Relaxed structures from a DFT study of S on N's site at the inversion domain boundary of the type IDB* on (10-10) in AlN (P63mc)

They can include metastable forms and reference structures, such as a clean host or a free molecule. Learned potentials proposed many of the starting structures, and made any amorphous part.

A guest at one site (Al168N167S, charge +1), relaxed in r2SCAN:
336
Lattice="9.3213 0 0 0 9.9579 0 0 0 37.7299" pbc="T T T"
N 3.128 3.038 0.802
N 9.299 3.038 0.802
Al 3.106 4.95 0.838
Al 6.213 4.934 0.849
Al 9.32 4.95 0.838
N 3.126 8.017 0.841
N 9.301 8.017 0.841
Al 3.135 9.897 0.827
Al 6.213 9.916 0.845
Al 9.292 9.897 0.827
N 6.213 3.035 0.854
N 6.213 8.014 0.855
Al 1.553 2.338 1.459
N 1.553 0.494 1.727
Al 4.663 2.448 1.745
Al 7.764 2.448 1.744
N 1.553 5.591 1.718
Al 4.666 7.418 1.747
Al 7.76 7.418 1.747
Al 1.553 7.483 1.703
N 4.66 0.55 1.759
N 7.766 0.55 1.759
N 4.656 5.515 1.761
N 7.771 5.516 1.762
S 1.553 3.087 3.543
N 4.677 8.019 3.544
N 7.75 8.019 3.544
Al 4.684 9.9 3.543
Al 7.743 9.9 3.543
N 4.687 3.041 3.558
N 7.74 3.041 3.558
Al 4.661 4.954 3.562
Al 7.766 4.954 3.562
Al 1.553 5.343 3.556
N 1.553 7.988 3.553
Al 1.553 9.914 3.556
N 3.129 0.494 4.475
N 9.298 0.494 4.475
N 6.213 0.557 4.463
Al 6.213 2.454 4.462
N 6.213 5.526 4.462
N 3.138 5.596 4.479
N 9.289 5.596 4.479
Al 6.213 7.42 4.459
Al 3.145 7.486 4.48
Al 9.282 7.486 4.48
Al 3.333 2.339 4.6
Al 9.094 2.339 4.6
N 6.213 8.029 6.25
N 6.213 3.049 6.259
N 3.135 3.052 6.295
N 9.292 3.052 6.295
Al 6.213 4.945 6.273
Al 3.114 4.953 6.273
Al 9.312 4.953 6.273
N 3.109 8.028 6.276
N 9.318 8.028 6.276
Al 3.11 9.901 6.309
Al 6.213 9.919 6.276
Al 9.317 9.901 6.309
N 1.553 0.553 7.132
N 4.664 0.553 7.14
N 7.762 0.553 7.14
Al 1.553 2.47 7.146
N 1.553 5.511 7.127
N 4.664 5.522 7.136
N 7.762 5.522 7.136
Al 1.553 7.431 7.141
Al 4.668 7.439 7.144
Al 7.759 7.439 7.144
Al 4.683 2.474 7.184
Al 7.744 2.474 7.184
Al 1.553 0.646 9.03
Al 4.662 0.635 9.037
Al 7.765 0.636 9.037
N 1.553 2.565 9.012
N 4.666 2.558 9.036
N 7.761 2.558 9.036
Al 1.553 5.614 9.025
Al 4.661 5.621 9.029
Al 7.765 5.621 9.029
N 1.553 7.534 9.006
N 4.662 7.542 9.01
N 7.765 7.542 9.01
N 0.002 0.053 9.882
N 3.104 0.052 9.882
N 6.213 0.05 9.89
Al 0 3.145 9.893
Al 3.105 3.145 9.893
Al 6.213 3.147 9.909
N 3.107 5.033 9.882
N 6.213 5.035 9.887
N 9.32 5.033 9.882
Al 0 8.12 9.883
Al 3.105 8.12 9.883
Al 6.213 8.12 9.889
Al 0 0.651 11.691
Al 3.105 0.651 11.691
Al 6.213 0.652 11.696
N 0 2.548 11.677
N 3.105 2.548 11.677
N 6.213 2.548 11.687
Al -0.001 5.632 11.69
Al 3.106 5.632 11.69
Al 6.213 5.633 11.694
N -0.001 7.528 11.672
N 3.106 7.528 11.671
N 6.213 7.528 11.676
N 1.553 0.058 12.569
N 4.658 0.058 12.569
N 7.768 0.058 12.569
Al 1.553 3.137 12.581
Al 4.658 3.137 12.583
Al 7.769 3.137 12.583
N 1.553 5.038 12.568
N 4.659 5.038 12.569
N 7.768 5.038 12.569
Al 1.553 8.116 12.576
Al 4.659 8.116 12.577
Al 7.768 8.116 12.577
Al 1.553 0.648 14.371
Al 4.659 0.648 14.372
Al 7.768 0.648 14.372
N 1.553 2.547 14.364
N 4.659 2.547 14.365
N 7.768 2.547 14.365
Al 1.553 5.628 14.37
Al 4.659 5.628 14.371
Al 7.767 5.628 14.371
N 1.553 7.526 14.361
N 4.659 7.526 14.362
N 7.767 7.526 14.362
N 0 0.057 15.256
N 3.106 0.057 15.256
N 6.213 0.057 15.256
Al 0 3.137 15.266
Al 3.106 3.137 15.266
Al 6.213 3.137 15.265
N -0.001 5.036 15.256
N 3.106 5.036 15.256
N 6.213 5.036 15.255
Al -0.001 8.116 15.263
Al 3.106 8.116 15.263
Al 6.213 8.116 15.263
N 6.213 2.547 17.05
N -0.001 7.526 17.049
N 3.106 7.526 17.049
N 6.213 7.526 17.048
Al -0.001 0.648 17.055
Al 3.106 0.648 17.055
Al 6.213 0.648 17.054
N -0.001 2.547 17.05
N 3.106 2.547 17.05
Al -0.001 5.627 17.054
Al 3.106 5.627 17.054
Al 6.213 5.627 17.054
N 1.553 0.057 17.943
N 4.66 0.057 17.943
N 7.767 0.057 17.943
Al 1.553 3.137 17.949
Al 4.66 3.137 17.948
Al 7.767 3.137 17.948
N 1.553 5.036 17.943
N 4.66 5.037 17.942
N 7.767 5.037 17.942
Al 1.553 8.116 17.948
Al 4.66 8.116 17.947
Al 7.767 8.116 17.947
Al 1.553 0.648 19.738
Al 4.66 0.648 19.738
Al 7.767 0.648 19.738
N 1.553 2.548 19.736
N 4.66 2.548 19.736
N 7.767 2.548 19.736
Al 1.553 5.627 19.738
Al 4.66 5.627 19.738
Al 7.767 5.627 19.738
N 1.553 7.527 19.736
N 4.66 7.527 19.736
N 7.767 7.527 19.736
N 3.106 0.059 20.629
N 6.213 0.059 20.629
N 9.32 0.059 20.629
Al 3.106 3.139 20.631
Al 6.213 3.139 20.631
Al 9.32 3.139 20.631
N 3.106 5.038 20.629
N 6.213 5.038 20.629
N 9.32 5.038 20.629
Al 3.106 8.118 20.631
Al 6.213 8.118 20.631
Al 9.32 8.118 20.631
Al 3.106 0.649 22.423
Al 6.213 0.649 22.423
Al 9.32 0.649 22.423
N 3.106 2.549 22.423
N 6.213 2.55 22.423
N 9.32 2.549 22.423
Al 3.106 5.628 22.423
Al 6.213 5.628 22.423
Al 9.32 5.628 22.423
N 3.106 7.528 22.422
N 6.213 7.529 22.422
N 9.32 7.528 22.422
N 1.553 0.061 23.316
N 4.66 0.061 23.316
N 7.767 0.061 23.316
Al 1.553 3.144 23.31
Al 4.66 3.144 23.31
Al 7.767 3.144 23.31
N 1.553 5.04 23.316
N 4.66 5.04 23.316
N 7.767 5.04 23.316
Al 1.553 8.123 23.31
Al 4.66 8.123 23.31
Al 7.767 8.123 23.31
Al 1.553 0.656 25.112
Al 4.66 0.656 25.112
Al 7.767 0.656 25.112
N 1.553 2.545 25.106
N 4.66 2.545 25.106
N 7.767 2.545 25.106
Al 1.553 5.635 25.112
Al 4.66 5.635 25.112
Al 7.767 5.635 25.112
N 1.553 7.524 25.106
N 4.66 7.524 25.106
N 7.767 7.524 25.106
N -0.001 0.074 25.976
N 3.106 0.074 25.976
N 6.213 0.074 25.976
Al -0.001 3.133 25.967
Al 3.106 3.133 25.967
Al 6.213 3.133 25.967
N -0.001 5.053 25.976
N 3.106 5.053 25.976
N 6.213 5.053 25.976
Al -0.001 8.111 25.968
Al 3.106 8.111 25.968
Al 6.213 8.111 25.968
Al -0.001 4.956 27.85
Al 3.106 4.956 27.85
Al 6.213 4.956 27.85
Al -0.001 9.935 27.85
Al 3.106 9.935 27.85
Al 6.213 9.935 27.85
N 0 3.036 27.85
N 3.106 3.036 27.85
N 6.213 3.036 27.85
N -0.001 8.015 27.852
N 3.106 8.015 27.852
N 6.213 8.015 27.852
N 1.553 0.563 28.722
N 4.659 0.563 28.721
N 7.767 0.563 28.721
Al 1.553 2.452 28.705
Al 4.659 2.452 28.703
Al 7.767 2.452 28.703
N 1.553 5.542 28.722
N 4.66 5.542 28.721
N 7.767 5.542 28.721
Al 1.553 7.431 28.706
Al 4.659 7.431 28.706
Al 7.767 7.431 28.706
N 1.553 3.045 30.511
N 4.659 3.045 30.509
N 7.768 3.045 30.509
Al 1.553 4.942 30.509
Al 4.659 4.942 30.507
Al 7.767 4.942 30.507
N 1.553 8.024 30.513
N 4.659 8.024 30.512
N 7.767 8.024 30.512
Al 1.553 9.92 30.509
Al 4.659 9.92 30.507
Al 7.767 9.92 30.507
N 3.106 0.555 31.407
N 6.213 0.555 31.404
N 9.32 0.555 31.407
Al 3.106 2.456 31.392
Al 6.213 2.455 31.388
Al 9.32 2.456 31.392
N 3.106 5.534 31.407
N 6.213 5.535 31.404
N 9.32 5.534 31.407
Al -0.001 7.434 31.396
Al 3.106 7.434 31.396
Al 6.213 7.435 31.394
N 3.107 3.043 33.197
N 6.213 3.045 33.187
N 9.319 3.043 33.197
Al 3.107 4.943 33.189
Al 6.213 4.944 33.186
Al 9.32 4.943 33.189
N -0.001 8.022 33.202
N 3.106 8.022 33.202
N 6.213 8.022 33.198
Al 3.107 9.92 33.189
Al 6.213 9.92 33.186
Al 9.32 9.92 33.189
N 1.553 0.552 34.095
N 4.661 0.553 34.093
N 7.765 0.553 34.093
Al 1.553 2.451 34.073
Al 4.666 2.452 34.07
Al 7.761 2.452 34.07
N 1.553 5.532 34.095
N 4.661 5.533 34.094
N 7.765 5.533 34.094
Al 1.553 7.431 34.084
Al 4.661 7.431 34.082
Al 7.765 7.431 34.082
N 1.553 3.038 35.881
N 4.675 3.044 35.87
N 7.752 3.044 35.87
Al 1.553 4.941 35.875
Al 4.665 4.944 35.875
Al 7.762 4.943 35.875
N 1.553 8.019 35.893
N 4.663 8.018 35.888
N 7.764 8.018 35.888
Al 1.553 9.917 35.875
Al 4.665 9.916 35.873
Al 7.762 9.916 35.873
Al 3.13 2.452 36.726
Al 9.297 2.452 36.726
N 6.213 0.549 36.79
N 3.11 0.553 36.782
N 9.317 0.553 36.782
Al 6.213 2.45 36.774
N 3.108 5.527 36.782
N 6.213 5.528 36.795
N 9.318 5.527 36.782
Al 3.111 7.424 36.767
Al 6.213 7.428 36.779
Al 9.315 7.424 36.767

A guest at one site (Al168N167S, charge +1), relaxed in r2SCAN:
336
Lattice="9.3213 0 0 0 9.9579 0 0 0 37.7299" pbc="T T T"
N 3.134 3.036 0.867
N 6.186 3.036 0.867
S -0.001 3.082 0.851
Al 3.108 4.948 0.87
Al 6.212 4.948 0.87
Al 0 5.338 0.864
N -0.001 7.982 0.863
N 3.124 8.013 0.854
N 6.196 8.013 0.854
Al -0.001 9.909 0.863
Al 3.13 9.894 0.851
Al 6.19 9.894 0.851
N 1.575 0.491 1.784
N 7.745 0.491 1.784
N 4.66 0.552 1.771
Al 4.66 2.451 1.776
N 4.66 5.52 1.773
N 1.585 5.589 1.789
N 7.735 5.589 1.789
Al 4.66 7.416 1.773
Al 1.592 7.481 1.794
Al 7.728 7.481 1.794
Al 1.78 2.338 1.912
Al 7.54 2.338 1.913
N 1.582 3.038 3.608
N 4.66 3.034 3.573
N 7.738 3.038 3.608
Al 4.66 4.942 3.579
Al 1.561 4.951 3.579
Al 7.759 4.951 3.579
N 1.556 8.016 3.587
N 4.66 8.015 3.562
N 7.764 8.016 3.587
Al 1.556 9.898 3.61
Al 4.66 9.916 3.578
Al 7.764 9.898 3.61
N -0.001 0.552 4.467
N 3.111 0.552 4.473
N 6.209 0.552 4.473
Al -0.001 2.446 4.482
Al 3.129 2.448 4.519
Al 6.191 2.448 4.519
N -0.001 5.518 4.46
N 3.111 5.527 4.471
N 6.209 5.527 4.471
Al -0.001 7.417 4.477
Al 3.114 7.422 4.479
Al 6.206 7.422 4.479
N -0.001 3.049 6.261
N 3.113 3.055 6.284
N 6.207 3.055 6.284
Al -0.001 4.939 6.28
Al 3.108 4.944 6.287
Al 6.212 4.944 6.287
N -0.001 8.028 6.257
N 3.109 8.029 6.26
N 6.212 8.029 6.26
Al -0.001 9.918 6.286
Al 3.109 9.916 6.289
Al 6.211 9.916 6.289
N 1.553 0.547 7.133
N 4.66 0.548 7.14
N 7.767 0.547 7.133
Al 1.552 2.467 7.146
Al 7.769 2.467 7.146
N 1.551 5.526 7.13
N 4.66 5.529 7.136
N 7.769 5.526 7.13
Al 1.553 7.445 7.138
Al 4.66 7.446 7.143
Al 7.767 7.445 7.138
Al 4.66 2.467 7.163
Al 1.553 0.643 9.026
Al 4.66 0.641 9.032
Al 7.767 0.643 9.026
N 1.552 2.563 9.012
N 4.66 2.561 9.023
N 7.768 2.563 9.012
Al 1.552 5.623 9.022
Al 4.66 5.625 9.026
Al 7.768 5.623 9.022
N 1.553 7.544 9.006
N 4.66 7.545 9.011
N 7.767 7.544 9.006
N -0.001 0.056 9.88
N 3.105 0.056 9.882
N 6.215 0.056 9.882
Al -0.001 3.147 9.883
Al 3.105 3.147 9.886
Al 6.215 3.147 9.886
N -0.001 5.036 9.879
N 3.106 5.036 9.879
N 6.215 5.036 9.879
Al -0.001 8.125 9.88
Al 3.105 8.125 9.882
Al 6.215 8.125 9.882
Al -0.001 0.655 11.685
Al 3.106 0.656 11.686
Al 6.214 0.656 11.686
N 0 2.552 11.672
N 3.106 2.552 11.673
N 6.215 2.552 11.673
Al 0 5.635 11.683
Al 3.106 5.635 11.684
Al 6.214 5.635 11.684
N 0 7.531 11.669
N 3.106 7.531 11.67
N 6.214 7.531 11.67
N 1.553 0.061 12.565
N 4.66 0.061 12.564
N 7.768 0.061 12.565
Al 1.552 3.14 12.573
Al 4.66 3.14 12.572
Al 7.768 3.14 12.573
N 1.553 5.041 12.564
N 4.66 5.04 12.564
N 7.768 5.041 12.564
Al 1.553 8.119 12.571
Al 4.66 8.119 12.57
Al 7.768 8.119 12.571
Al 1.553 0.651 14.364
Al 4.66 0.651 14.364
Al 7.768 0.651 14.364
N 1.553 2.55 14.359
N 4.66 2.55 14.358
N 7.768 2.55 14.359
Al 1.553 5.63 14.364
Al 4.66 5.63 14.363
Al 7.767 5.63 14.364
N 1.553 7.529 14.357
N 4.66 7.529 14.357
N 7.767 7.529 14.357
N 0 0.06 15.252
N 3.107 0.06 15.251
N 6.214 0.06 15.251
Al 0 3.14 15.257
Al 3.107 3.14 15.257
Al 6.214 3.14 15.257
N 0 5.039 15.251
N 3.107 5.039 15.251
N 6.214 5.039 15.251
Al 0 8.119 15.256
Al 3.107 8.119 15.256
Al 6.214 8.119 15.256
Al 0 0.65 17.047
Al 3.107 0.65 17.047
Al 6.214 0.65 17.047
N 0 2.549 17.045
N 3.107 2.549 17.045
N 6.214 2.549 17.045
Al 0 5.629 17.047
Al 3.107 5.629 17.047
Al 6.214 5.629 17.047
N 0 7.528 17.044
N 3.107 7.528 17.044
N 6.214 7.528 17.044
N 1.553 0.06 17.938
N 4.66 0.06 17.938
N 7.767 0.06 17.938
Al 1.553 3.14 17.94
Al 4.66 3.14 17.94
Al 7.767 3.14 17.94
N 1.553 5.039 17.938
N 4.66 5.039 17.938
N 7.767 5.039 17.938
Al 1.553 8.119 17.94
Al 4.66 8.119 17.94
Al 7.767 8.119 17.94
Al 1.553 0.651 19.731
Al 4.66 0.651 19.731
Al 7.767 0.651 19.731
N 1.553 2.55 19.731
N 4.66 2.55 19.731
N 7.767 2.55 19.731
Al 1.553 5.63 19.731
Al 4.66 5.63 19.731
Al 7.767 5.63 19.731
N 1.553 7.529 19.731
N 4.66 7.529 19.731
N 7.767 7.529 19.731
N 0 0.061 20.625
N 3.107 0.061 20.625
N 6.214 0.061 20.625
Al 0 3.141 20.623
Al 3.107 3.141 20.623
Al 6.214 3.141 20.623
N 0 5.04 20.625
N 3.107 5.04 20.625
N 6.214 5.04 20.625
Al 0 8.12 20.623
Al 3.107 8.12 20.623
Al 6.214 8.12 20.623
Al 0 0.651 22.416
Al 3.107 0.651 22.416
Al 6.214 0.651 22.416
N 0 2.551 22.418
N 3.107 2.551 22.418
N 6.214 2.551 22.418
Al 0 5.63 22.416
Al 3.107 5.63 22.416
Al 6.214 5.63 22.416
N 0 7.53 22.418
N 3.107 7.53 22.418
N 6.214 7.53 22.418
N 1.553 0.063 23.312
N 4.66 0.063 23.312
N 7.767 0.063 23.312
Al 1.553 3.146 23.302
Al 4.66 3.146 23.302
Al 7.768 3.146 23.302
N 1.553 5.042 23.311
N 4.66 5.042 23.311
N 7.767 5.042 23.311
Al 1.553 8.125 23.303
Al 4.66 8.125 23.303
Al 7.767 8.125 23.303
Al 1.553 0.658 25.105
Al 4.66 0.658 25.105
Al 7.768 0.658 25.105
N 1.553 2.547 25.101
N 4.66 2.547 25.101
N 7.768 2.547 25.101
Al 1.553 5.637 25.105
Al 4.66 5.637 25.105
Al 7.768 5.637 25.105
N 1.553 7.526 25.102
N 4.66 7.526 25.102
N 7.768 7.526 25.102
N 0 0.075 25.973
N 3.106 0.075 25.972
N 6.214 0.075 25.972
Al 0 3.135 25.96
Al 3.106 3.135 25.959
Al 6.214 3.135 25.959
N 0 5.055 25.973
N 3.106 5.055 25.971
N 6.214 5.055 25.971
Al 0 8.113 25.962
Al 3.106 8.113 25.961
Al 6.214 8.113 25.961
N -0.001 3.037 27.846
N 3.106 3.037 27.844
N 6.215 3.037 27.844
Al -0.001 4.957 27.844
Al 3.106 4.957 27.843
Al 6.214 4.957 27.843
N -0.001 8.016 27.848
N 3.106 8.016 27.847
N 6.214 8.016 27.847
Al -0.001 9.935 27.844
Al 3.106 9.935 27.843
Al 6.214 9.935 27.843
N 1.553 0.563 28.719
N 4.66 0.563 28.717
N 7.767 0.563 28.719
Al 1.553 2.452 28.696
Al 4.66 2.451 28.691
Al 7.767 2.452 28.696
N 1.553 5.542 28.719
N 4.66 5.542 28.716
N 7.767 5.542 28.719
Al 1.553 7.431 28.7
Al 4.66 7.431 28.698
Al 7.767 7.431 28.7
N 1.554 3.043 30.506
N 4.66 3.044 30.496
N 7.766 3.043 30.506
Al 1.554 4.94 30.503
Al 4.66 4.941 30.499
Al 7.766 4.94 30.503
N 1.553 8.021 30.511
N 4.66 8.022 30.507
N 7.767 8.021 30.511
Al 1.553 9.917 30.503
Al 4.66 9.917 30.5
Al 7.767 9.917 30.503
N -0.001 0.551 31.404
N 3.108 0.552 31.403
N 6.212 0.552 31.403
Al -0.001 2.451 31.381
Al 3.113 2.453 31.378
Al 6.207 2.453 31.378
N -0.001 5.531 31.404
N 3.108 5.532 31.403
N 6.212 5.532 31.403
Al -0.001 7.431 31.392
Al 3.108 7.432 31.39
Al 6.212 7.432 31.39
N -0.001 3.036 33.19
N 3.122 3.043 33.179
N 6.198 3.043 33.179
Al -0.001 4.939 33.185
Al 3.112 4.941 33.185
Al 6.208 4.941 33.185
N -0.001 8.017 33.202
N 3.11 8.016 33.197
N 6.21 8.016 33.197
Al -0.001 9.915 33.185
Al 3.112 9.914 33.183
Al 6.208 9.914 33.183
Al 1.577 2.449 34.035
Al 7.743 2.45 34.035
N 4.66 0.547 34.1
N 1.556 0.55 34.091
N 7.764 0.55 34.091
Al 4.66 2.448 34.083
N 1.555 5.524 34.092
N 4.66 5.526 34.104
N 7.765 5.524 34.092
Al 1.558 7.422 34.076
Al 4.66 7.426 34.088
Al 7.762 7.422 34.076
N 1.574 3.035 35.841
N 7.746 3.035 35.841
N 4.66 3.032 35.893
Al 1.553 4.946 35.877
Al 4.66 4.93 35.888
Al 7.767 4.946 35.877
N 1.573 8.013 35.881
N 4.66 8.011 35.895
N 7.747 8.013 35.881
Al 1.582 9.894 35.866
Al 4.66 9.913 35.883
Al 7.739 9.894 35.866
Al 0 2.335 36.498
Al -0.001 7.479 36.742
N -0.001 0.49 36.766
N 3.107 0.547 36.798
N 6.213 0.547 36.798
Al 3.11 2.445 36.784
Al 6.211 2.445 36.784
N 3.103 5.512 36.801
N 6.217 5.512 36.801
N -0.001 5.587 36.757
Al 3.113 7.414 36.787
Al 6.207 7.414 36.787

A guest at one site (Al168N167S, charge +1), relaxed in r2SCAN:
336
Lattice="9.3213 0 0 0 9.9579 0 0 0 37.7299" pbc="T T T"
N 0 3.041 0.861
N 3.107 3.041 0.861
N 6.214 3.041 0.861
Al 0 4.94 0.858
Al 3.107 4.94 0.858
Al 6.214 4.94 0.858
N 0 8.02 0.861
N 3.107 8.02 0.862
N 6.214 8.02 0.862
Al 0 9.919 0.858
Al 3.107 9.919 0.858
Al 6.214 9.919 0.858
N 1.553 0.551 1.755
N 4.66 0.551 1.755
N 7.768 0.551 1.755
Al 1.553 2.45 1.75
Al 4.66 2.45 1.75
Al 7.768 2.45 1.75
N 1.553 5.53 1.755
N 4.66 5.53 1.755
N 7.768 5.53 1.755
Al 1.553 7.429 1.751
Al 4.66 7.429 1.751
Al 7.768 7.429 1.751
N 1.553 3.039 3.547
N 4.66 3.039 3.547
N 7.768 3.039 3.547
Al 1.553 4.94 3.544
Al 4.66 4.94 3.544
Al 7.768 4.94 3.544
N 1.553 8.018 3.548
N 4.66 8.018 3.549
N 7.768 8.018 3.548
Al 1.553 9.918 3.543
Al 4.66 9.918 3.543
Al 7.768 9.918 3.543
N 0 0.549 4.443
N 3.107 0.549 4.441
N 6.214 0.549 4.441
Al 0 2.445 4.429
Al 3.106 2.445 4.428
Al 6.215 2.445 4.428
N 0 5.528 4.443
N 3.107 5.528 4.442
N 6.214 5.528 4.442
Al 0 7.424 4.431
Al 3.107 7.424 4.43
Al 6.214 7.424 4.43
N 0 3.044 6.232
N 3.106 3.044 6.229
N 6.215 3.044 6.229
Al 0 4.934 6.234
Al 3.107 4.934 6.233
Al 6.214 4.934 6.233
N 0 8.023 6.233
N 3.106 8.023 6.232
N 6.215 8.023 6.232
Al 0 9.912 6.233
Al 3.106 9.911 6.232
Al 6.215 9.911 6.232
N 1.554 0.536 7.104
N 4.66 0.535 7.1
N 7.767 0.536 7.104
Al 1.554 2.456 7.086
Al 4.66 2.455 7.081
Al 7.767 2.456 7.086
N 1.553 5.516 7.105
N 4.66 5.516 7.102
N 7.767 5.516 7.105
Al 1.553 7.437 7.09
Al 4.66 7.437 7.088
Al 7.768 7.437 7.09
Al 1.554 0.636 8.973
Al 4.661 0.636 8.969
Al 7.767 0.636 8.973
N 1.555 2.557 8.975
N 4.661 2.556 8.965
N 7.767 2.557 8.975
Al 1.554 5.617 8.974
Al 4.661 5.618 8.971
Al 7.767 5.617 8.974
N 1.553 7.536 8.98
N 4.661 7.536 8.976
N 7.768 7.536 8.98
N 3.109 0.052 9.85
N 6.212 0.052 9.85
Al 0 3.144 9.819
Al 3.113 3.143 9.816
Al 6.208 3.143 9.816
Al 0 8.121 9.83
Al 3.109 8.121 9.828
Al 6.212 8.121 9.828
N 0 0.053 9.851
N 0 5.032 9.852
N 3.109 5.032 9.85
N 6.213 5.032 9.85
Al 0 0.655 11.633
Al 3.112 0.653 11.633
Al 6.209 0.653 11.633
N 3.122 2.549 11.623
N 6.199 2.549 11.623
N 0 2.556 11.634
Al 0 5.637 11.634
Al 3.112 5.639 11.631
Al 6.209 5.639 11.631
N 0 7.533 11.646
N 3.11 7.533 11.641
N 6.211 7.533 11.641
N 1.556 0.068 12.535
N 4.661 0.066 12.548
N 7.765 0.068 12.535
Al 1.577 3.142 12.477
Al 4.661 3.143 12.525
Al 7.744 3.142 12.477
N 1.557 5.042 12.535
N 4.661 5.045 12.544
N 7.764 5.042 12.535
Al 1.559 8.127 12.518
Al 4.661 8.123 12.53
Al 7.763 8.127 12.518
Al 1.554 0.647 14.321
Al 7.767 0.647 14.321
Al 4.661 0.663 14.332
N 1.575 2.559 14.285
N 4.661 2.562 14.337
N 7.746 2.559 14.285
Al 4.661 5.639 14.328
Al 1.582 5.658 14.31
Al 7.739 5.658 14.31
N 1.573 7.538 14.325
N 4.661 7.54 14.339
N 7.748 7.538 14.325
Al 0 3.258 14.941
N 0 0.007 15.201
N 3.104 0.082 15.245
N 6.218 0.082 15.245
Al 3.11 3.149 15.228
Al 6.211 3.149 15.228
N 3.108 5.047 15.242
N 6.214 5.047 15.242
N 0 5.103 15.209
Al 0 8.072 15.186
Al 3.114 8.137 15.231
Al 6.208 8.137 15.231
Al 0 0.257 17.037
Al 3.108 0.647 17.043
Al 6.213 0.647 17.043
S 0 2.513 17.025
N 3.134 2.558 17.041
N 6.187 2.558 17.041
Al 0 5.644 17.036
Al 3.131 5.658 17.024
Al 6.19 5.658 17.024
N 3.124 7.539 17.028
N 6.197 7.539 17.028
N 0 7.57 17.036
N 4.661 0.075 17.946
N 4.661 5.043 17.945
Al 4.661 8.136 17.948
N 1.585 0.005 17.963
N 7.736 0.006 17.963
Al 4.661 3.143 17.95
N 1.576 5.104 17.958
N 7.745 5.104 17.958
Al 1.592 8.071 17.968
Al 7.729 8.072 17.968
Al 1.78 3.256 18.087
Al 7.541 3.256 18.087
N 4.661 2.562 19.746
N 4.661 7.538 19.736
Al 1.562 0.646 19.751
Al 7.76 0.646 19.751
Al 4.661 0.655 19.752
N 1.582 2.558 19.782
N 7.739 2.558 19.782
Al 4.661 5.639 19.751
Al 1.557 5.657 19.782
Al 7.765 5.657 19.782
N 1.556 7.537 19.761
N 7.765 7.537 19.761
N 0 0.078 20.634
N 3.111 0.069 20.646
N 6.21 0.069 20.646
N 0 5.044 20.641
N 3.112 5.044 20.647
N 6.21 5.044 20.647
Al 0 3.147 20.661
Al 3.129 3.146 20.697
Al 6.192 3.146 20.697
Al 0 8.135 20.656
Al 3.115 8.13 20.658
Al 6.206 8.13 20.658
Al 0 0.654 22.449
N 0 2.554 22.438
N 0 7.534 22.434
N 3.109 7.533 22.438
N 6.212 7.533 22.438
Al 3.109 0.648 22.456
Al 6.212 0.648 22.456
N 3.114 2.55 22.46
N 6.207 2.55 22.46
Al 0 5.632 22.454
Al 3.11 5.634 22.457
Al 6.211 5.634 22.457
N 1.552 0.062 23.33
N 4.661 0.059 23.337
N 7.769 0.062 23.33
Al 1.552 3.144 23.346
Al 7.769 3.144 23.346
N 1.554 5.041 23.332
N 4.661 5.041 23.338
N 7.767 5.041 23.332
Al 1.554 8.124 23.339
Al 4.661 8.123 23.344
Al 7.768 8.124 23.339
Al 4.661 3.145 23.363
Al 4.661 0.65 25.148
Al 1.553 0.651 25.144
Al 7.768 0.651 25.144
N 1.552 2.54 25.127
N 4.661 2.539 25.137
N 7.769 2.54 25.127
Al 1.553 5.631 25.145
Al 4.661 5.631 25.15
Al 7.768 5.631 25.145
N 1.553 7.52 25.121
N 4.661 7.519 25.125
N 7.768 7.52 25.121
N 0 0.065 25.994
N 3.106 0.065 25.995
N 6.216 0.065 25.995
Al 0 3.125 26.003
Al 3.105 3.125 26.006
Al 6.216 3.125 26.006
N 0 5.045 25.995
N 3.106 5.045 25.997
N 6.215 5.044 25.997
Al 0 8.104 25.999
Al 3.106 8.104 26
Al 6.215 8.104 26
N 0 3.028 27.872
N 3.106 3.028 27.874
N 6.215 3.028 27.874
Al 0 4.948 27.884
Al 3.106 4.948 27.885
Al 6.215 4.948 27.885
N 0 8.006 27.869
N 3.107 8.006 27.87
N 6.214 8.006 27.87
Al 0 9.926 27.882
Al 3.106 9.926 27.883
Al 6.215 9.926 27.883
N 1.553 0.555 28.741
N 4.661 0.555 28.74
N 7.768 0.555 28.741
Al 1.553 2.444 28.741
Al 4.661 2.444 28.741
Al 7.768 2.444 28.741
N 1.553 5.535 28.742
N 4.661 5.535 28.741
N 7.768 5.535 28.742
Al 1.553 7.424 28.739
Al 4.661 7.424 28.739
Al 7.768 7.424 28.739
N 1.553 3.039 30.532
N 4.66 3.039 30.532
N 7.768 3.039 30.532
Al 1.553 4.935 30.543
Al 4.66 4.935 30.542
Al 7.768 4.935 30.543
N 1.553 8.018 30.531
N 4.66 8.018 30.531
N 7.768 8.018 30.531
Al 1.553 9.914 30.542
Al 4.66 9.914 30.542
Al 7.768 9.914 30.542
N 0 0.55 31.425
N 3.107 0.55 31.425
N 6.214 0.55 31.425
Al 0 2.451 31.43
Al 3.107 2.451 31.429
Al 6.214 2.451 31.429
N 0 5.53 31.425
N 3.107 5.529 31.425
N 6.214 5.529 31.425
Al 0 7.43 31.429
Al 3.107 7.43 31.428
Al 6.214 7.43 31.428
N 0 3.041 33.219
N 3.107 3.041 33.218
N 6.214 3.041 33.218
Al 0 4.94 33.222
Al 3.107 4.94 33.221
Al 6.214 4.94 33.221
N 0 8.02 33.218
N 3.107 8.02 33.218
N 6.214 8.02 33.218
Al 0 9.919 33.221
Al 3.107 9.919 33.221
Al 6.214 9.919 33.221
N 1.553 0.552 34.111
N 4.66 0.552 34.111
N 7.767 0.552 34.111
Al 1.553 2.451 34.114
Al 4.66 2.451 34.114
Al 7.767 2.451 34.114
N 1.553 5.531 34.112
N 4.66 5.531 34.112
N 7.767 5.531 34.112
Al 1.553 7.43 34.114
Al 4.66 7.43 34.114
Al 7.768 7.43 34.114
N 1.553 3.041 35.905
N 4.66 3.041 35.905
N 7.767 3.041 35.905
Al 1.553 4.94 35.904
Al 4.66 4.94 35.904
Al 7.767 4.94 35.904
N 1.553 8.02 35.905
N 4.66 8.02 35.905
N 7.767 8.02 35.905
Al 1.553 9.919 35.904
Al 4.66 9.919 35.904
Al 7.767 9.919 35.904
N 0 0.552 36.798
N 3.107 0.552 36.798
N 6.214 0.552 36.798
Al 0 2.451 36.797
Al 3.107 2.451 36.797
Al 6.214 2.451 36.797
N 0 5.531 36.798
N 3.107 5.531 36.798
N 6.214 5.531 36.798
Al 0 7.43 36.798
Al 3.107 7.43 36.798
Al 6.214 7.43 36.798
